Relaxed surfaces of ZrSiS (P4/nmm)

Miller indices refer to the conventional cell with roughly a = 3.5 Å, c = 8.1 Å. A slab's termination, or an adsorbate's site, needn't be the most stable one. Unless it was free, the lattice is the bulk crystal's, which may come from another functional.

A (001) slab (4 S, 4 Si and 4 Zr atoms), relaxed in r2SCAN:
12
Lattice="3.5491 0 0 0 3.5491 0 0 0 29.292" pbc="T T F"
S 2.662 2.662 7.438
Zr 0.887 0.887 8.415
Si 2.662 0.887 10.58
Si 0.887 2.662 10.58
Zr 2.662 2.662 12.77
S 0.887 0.887 13.649
S 2.662 2.662 15.643
Zr 0.887 0.887 16.522
Si 2.662 0.887 18.712
Si 0.887 2.662 18.712
Zr 2.662 2.662 20.877
S 0.887 0.887 21.854

A (001) slab with F added as an adsorbate (1 F, 16 S, 16 Si and 16 Zr atoms), relaxed in r2SCAN with the first 24 atoms held:
49
Lattice="7.0981 0 0 0 7.0981 0 0 0 29.292" pbc="T T F"
S 2.662 2.662 6.188
S 6.211 2.662 6.188
S 2.662 6.211 6.188
S 6.211 6.211 6.188
Zr 0.887 0.887 7.165
Zr 4.436 0.887 7.165
Zr 0.887 4.436 7.165
Zr 4.436 4.436 7.165
Si 2.662 0.887 9.33
Si 6.211 0.887 9.33
Si 0.887 2.662 9.33
Si 4.436 2.662 9.33
Si 2.662 4.436 9.33
Si 6.211 4.436 9.33
Si 0.887 6.211 9.33
Si 4.436 6.211 9.33
Zr 2.662 2.662 11.52
Zr 6.211 2.662 11.52
Zr 2.662 6.211 11.52
Zr 6.211 6.211 11.52
S 0.887 0.887 12.399
S 4.436 0.887 12.399
S 0.887 4.436 12.399
S 4.436 4.436 12.399
S 2.662 2.662 14.397
S 6.211 2.662 14.389
S 2.662 6.211 14.389
S 6.211 6.211 14.39
Zr 0.891 0.891 15.274
Zr 4.433 0.891 15.274
Zr 0.891 4.433 15.274
Zr 4.433 4.433 15.274
Si 6.211 0.898 17.448
Si 6.211 4.426 17.448
Si 0.898 6.211 17.448
Si 4.426 6.211 17.448
Si 2.662 0.896 17.489
Si 0.896 2.662 17.489
Si 4.427 2.662 17.489
Si 2.662 4.427 17.489
Zr 6.211 6.211 19.611
Zr 6.211 2.662 19.653
Zr 2.662 6.211 19.653
Zr 2.662 2.662 19.866
S 0.822 0.822 20.578
S 4.501 0.822 20.578
S 0.822 4.501 20.578
S 4.501 4.501 20.578
F 2.662 2.662 21.811
